Relaxed structures from a DFT study of these cases:
- Ir (Fm-3m)
- pseudomorphic Ir on Pd(111)

They can include metastable forms and reference structures, such as a clean host or a free molecule. Learned potentials proposed many of the starting structures, and made any amorphous part.

Whole layers (IrPd8, net moment 4.5 μB), relaxed in r2SCAN+rVV10 with the first 2 atoms held:
9
Lattice="2.7509 0 0 1.3755 2.3824 0 0 0 37.7" pbc="T T F"
Pd 1.375 0.794 2
Pd 2.751 1.588 4.246
Pd 2.75 0 6.486
Pd 1.374 0.795 8.734
Pd 2.749 1.589 10.985
Pd 2.748 0.002 13.241
Pd 1.372 0.796 15.503
Pd 2.747 1.591 17.761
Ir 2.746 0.003 19.961

Whole layers (IrPd8, net moment 4.5 μB), relaxed in r2SCAN+rVV10 with the first 2 atoms held:
9
Lattice="2.7509 0 0 1.3755 2.3824 0 0 0 37.7" pbc="T T F"
Pd 1.375 0.794 2
Pd 2.751 1.588 4.246
Pd 0 0 6.487
Pd 1.376 0.794 8.736
Pd 2.751 1.588 10.987
Pd 1.376 2.382 13.24
Pd 1.376 0.793 15.497
Pd 2.751 1.587 17.77
Ir 1.376 0.793 19.981

Whole layers (IrPd8), relaxed in PBEsol with the first 2 atoms held:
9
Lattice="2.7403 0 0 1.3701 2.3732 0 0 0 37.5545" pbc="T T F"
Pd 1.37 0.791 1.992
Pd 2.74 1.582 4.23
Pd 0 0 6.46
Pd 1.37 0.791 8.695
Pd 2.74 1.582 10.933
Pd 2.74 0 13.174
Pd 1.369 0.791 15.413
Pd 2.739 1.583 17.646
Ir 2.739 0.001 19.81

Whole layers (IrPd8), relaxed in rev-vdW-DF2 with the first 2 atoms held:
9
Lattice="2.769 0 0 1.3845 2.3981 0 0 0 37.9481" pbc="T T F"
Pd 1.385 0.799 2.013
Pd 2.769 1.599 4.274
Pd 0 0 6.527
Pd 1.384 0.799 8.786
Pd 2.769 1.599 11.047
Pd 0 0 13.31
Pd 1.384 0.799 15.573
Pd 2.769 1.599 17.826
Ir 0 0 20.009

Whole layers (IrPd8, net moment 2.8 μB), relaxed in RPBE with the first 2 atoms held:
9
Lattice="2.8144 0 0 1.4072 2.4373 0 0 0 38.5694" pbc="T T F"
Pd 1.407 0.812 2.046
Pd 2.814 1.625 4.344
Pd 0 0 6.632
Pd 1.407 0.812 8.928
Pd 2.814 1.625 11.228
Pd 0 0 13.53
Pd 1.407 0.812 15.835
Pd 2.815 1.625 18.132
Ir 1.408 2.437 20.334

Whole layers (Ir2Pd8, net moment 3.1 μB), relaxed in r2SCAN+rVV10 with the first 2 atoms held:
10
Lattice="2.7509 0 0 1.3755 2.3824 0 0 0 37.7" pbc="T T F"
Pd 1.375 0.794 2
Pd 2.751 1.588 4.246
Pd 1.376 2.382 6.486
Pd 1.376 0.793 8.735
Pd 2.751 1.587 10.985
Pd 1.376 2.381 13.239
Pd 1.376 0.793 15.497
Pd 2.751 1.587 17.755
Ir 1.376 2.381 19.967
Ir 1.376 0.793 22.08

Whole layers (Ir2Pd8, net moment 3.3 μB), relaxed in r2SCAN+rVV10 with the first 2 atoms held:
10
Lattice="2.7509 0 0 1.3755 2.3824 0 0 0 37.7" pbc="T T F"
Pd 1.375 0.794 2
Pd 2.751 1.588 4.246
Pd 0 0 6.486
Pd 1.375 0.794 8.735
Pd 2.75 1.588 10.984
Pd 2.75 0 13.236
Pd 1.375 0.794 15.494
Pd 2.75 1.588 17.749
Ir 4.126 2.382 19.973
Ir 2.751 1.588 22.092

Whole layers (Ir2Pd8), relaxed in PBEsol with the first 2 atoms held:
10
Lattice="2.7403 0 0 1.3701 2.3732 0 0 0 37.5545" pbc="T T F"
Pd 1.37 0.791 1.992
Pd 2.74 1.582 4.23
Pd 0 0 6.46
Pd 1.37 0.791 8.695
Pd 2.74 1.583 10.931
Pd 2.74 0.001 13.173
Pd 1.369 0.792 15.418
Pd 2.739 1.583 17.666
Ir 2.739 0.001 19.874
Ir 1.369 0.792 21.989

Whole layers (Ir2Pd8, net moment 0.2 μB), relaxed in rev-vdW-DF2 with the first 2 atoms held:
10
Lattice="2.769 0 0 1.3845 2.3981 0 0 0 37.9481" pbc="T T F"
Pd 1.385 0.799 2.013
Pd 2.769 1.599 4.274
Pd 1.385 2.398 6.528
Pd 1.385 0.799 8.786
Pd 2.769 1.598 11.045
Pd 1.385 2.397 13.311
Pd 1.385 0.798 15.58
Pd 2.77 1.598 17.849
Ir 1.385 2.397 20.074
Ir 1.385 0.799 22.202

Whole layers (Ir2Pd8, net moment 2 μB), relaxed in RPBE with the first 2 atoms held:
10
Lattice="2.8144 0 0 1.4072 2.4373 0 0 0 38.5694" pbc="T T F"
Pd 1.407 0.812 2.046
Pd 2.814 1.625 4.344
Pd 0 0 6.633
Pd 1.407 0.812 8.931
Pd 2.815 1.625 11.229
Pd 0 0 13.533
Pd 1.407 0.812 15.841
Pd 2.814 1.625 18.151
Ir 0 0 20.391
Ir 1.407 0.812 22.517

Whole layers (Ir3Pd8, net moment 2.8 μB), relaxed in r2SCAN+rVV10 with the first 2 atoms held:
11
Lattice="2.7509 0 0 1.3755 2.3824 0 0 0 37.7" pbc="T T F"
Pd 1.375 0.794 2
Pd 2.751 1.588 4.246
Pd 0 0 6.486
Pd 1.375 0.794 8.735
Pd 2.751 1.589 10.985
Pd 2.75 0.001 13.237
Pd 1.375 0.795 15.499
Pd 2.75 1.589 17.756
Ir 2.749 0.001 19.988
Ir 1.374 0.795 22.127
Ir 2.749 1.589 24.278

Whole layers (Ir3Pd8, net moment 2.9 μB), relaxed in r2SCAN+rVV10 with the first 2 atoms held:
11
Lattice="2.7509 0 0 1.3755 2.3824 0 0 0 37.7" pbc="T T F"
Pd 1.375 0.794 2
Pd 2.751 1.588 4.246
Pd 2.751 0 6.486
Pd 1.375 0.795 8.735
Pd 2.75 1.589 10.985
Pd 2.749 0.001 13.236
Pd 1.373 0.796 15.496
Pd 2.748 1.59 17.754
Ir 2.748 0.002 19.98
Ir 1.372 0.797 22.125
Ir 2.747 0.003 24.286

Whole layers (Ir3Pd8), relaxed in PBEsol with the first 2 atoms held:
11
Lattice="2.7403 0 0 1.3701 2.3732 0 0 0 37.5545" pbc="T T F"
Pd 1.37 0.791 1.992
Pd 2.74 1.582 4.23
Pd 0.001 0 6.459
Pd 1.371 0.791 8.693
Pd 2.742 1.582 10.928
Pd 1.372 2.373 13.168
Pd 1.371 0.79 15.416
Pd 2.741 1.582 17.663
Ir 1.371 2.373 19.887
Ir 1.371 0.791 22.031
Ir 2.741 1.582 24.182

Whole layers (Ir3Pd8), relaxed in rev-vdW-DF2 with the first 2 atoms held:
11
Lattice="2.769 0 0 1.3845 2.3981 0 0 0 37.9481" pbc="T T F"
Pd 1.385 0.799 2.013
Pd 2.769 1.599 4.274
Pd 0 0 6.527
Pd 1.384 0.799 8.785
Pd 2.769 1.599 11.043
Pd 2.769 0 13.307
Pd 1.384 0.8 15.579
Pd 2.769 1.599 17.848
Ir 2.769 0 20.091
Ir 1.384 0.8 22.246
Ir 2.769 1.599 24.41

Whole layers (Ir3Pd8, net moment 1.9 μB), relaxed in RPBE with the first 2 atoms held:
11
Lattice="2.8144 0 0 1.4072 2.4373 0 0 0 38.5694" pbc="T T F"
Pd 1.407 0.812 2.046
Pd 2.814 1.625 4.344
Pd 0 0 6.632
Pd 1.407 0.812 8.93
Pd 2.815 1.625 11.227
Pd 0 0 13.529
Pd 1.408 0.813 15.842
Pd 2.815 1.625 18.151
Ir 0.001 0 20.413
Ir 1.408 0.812 22.568
Ir 2.815 1.625 24.734

Whole layers (IrPd8, net moment 2.8 μB), relaxed in r2SCAN+rVV10 with the first 2 atoms held:
9
Lattice="2.7509 0 0 1.3755 2.3824 0 0 0 37.7" pbc="T T F"
Pd 1.375 0.794 2
Pd 2.751 1.588 4.246
Pd 1.376 2.382 6.486
Pd 1.377 0.793 8.736
Pd 2.753 1.587 10.989
Pd 1.378 2.381 13.248
Pd 1.378 0.793 15.503
Ir 2.753 1.587 17.681
Pd 1.378 2.381 19.884

Whole layers (IrPd8, net moment 2.5 μB), relaxed in r2SCAN+rVV10 with the first 2 atoms held:
9
Lattice="2.7509 0 0 1.3755 2.3824 0 0 0 37.7" pbc="T T F"
Pd 1.375 0.794 2
Pd 2.751 1.588 4.246
Pd 0 0 6.485
Pd 1.375 0.794 8.733
Pd 2.751 1.588 10.985
Pd 0 0 13.244
Pd 1.375 0.794 15.496
Ir 2.751 1.588 17.673
Pd 1.375 0.794 19.877

Whole layers (IrPd8), relaxed in PBEsol with the first 2 atoms held:
9
Lattice="2.7403 0 0 1.3701 2.3732 0 0 0 37.5545" pbc="T T F"
Pd 1.37 0.791 1.992
Pd 2.74 1.582 4.23
Pd 0 0 6.46
Pd 1.37 0.791 8.695
Pd 2.741 1.582 10.935
Pd 0 0 13.177
Pd 1.37 0.791 15.418
Ir 2.74 1.582 17.589
Pd 0 0 19.781

Whole layers (IrPd8), relaxed in rev-vdW-DF2 with the first 2 atoms held:
9
Lattice="2.769 0 0 1.3845 2.3981 0 0 0 37.9481" pbc="T T F"
Pd 1.385 0.799 2.013
Pd 2.769 1.599 4.274
Pd 0 0 6.527
Pd 1.385 0.799 8.787
Pd 2.77 1.598 11.051
Pd 1.386 2.397 13.317
Pd 1.386 0.799 15.581
Ir 2.771 1.598 17.769
Pd 1.386 2.397 19.982

Whole layers (IrPd8, net moment 1.5 μB), relaxed in RPBE with the first 2 atoms held:
9
Lattice="2.8144 0 0 1.4072 2.4373 0 0 0 38.5694" pbc="T T F"
Pd 1.407 0.812 2.046
Pd 2.814 1.625 4.344
Pd 0 0 6.631
Pd 1.407 0.812 8.928
Pd 2.815 1.625 11.23
Pd 0 0 13.535
Pd 1.407 0.812 15.835
Ir 2.815 1.625 18.033
Pd 0 0 20.258
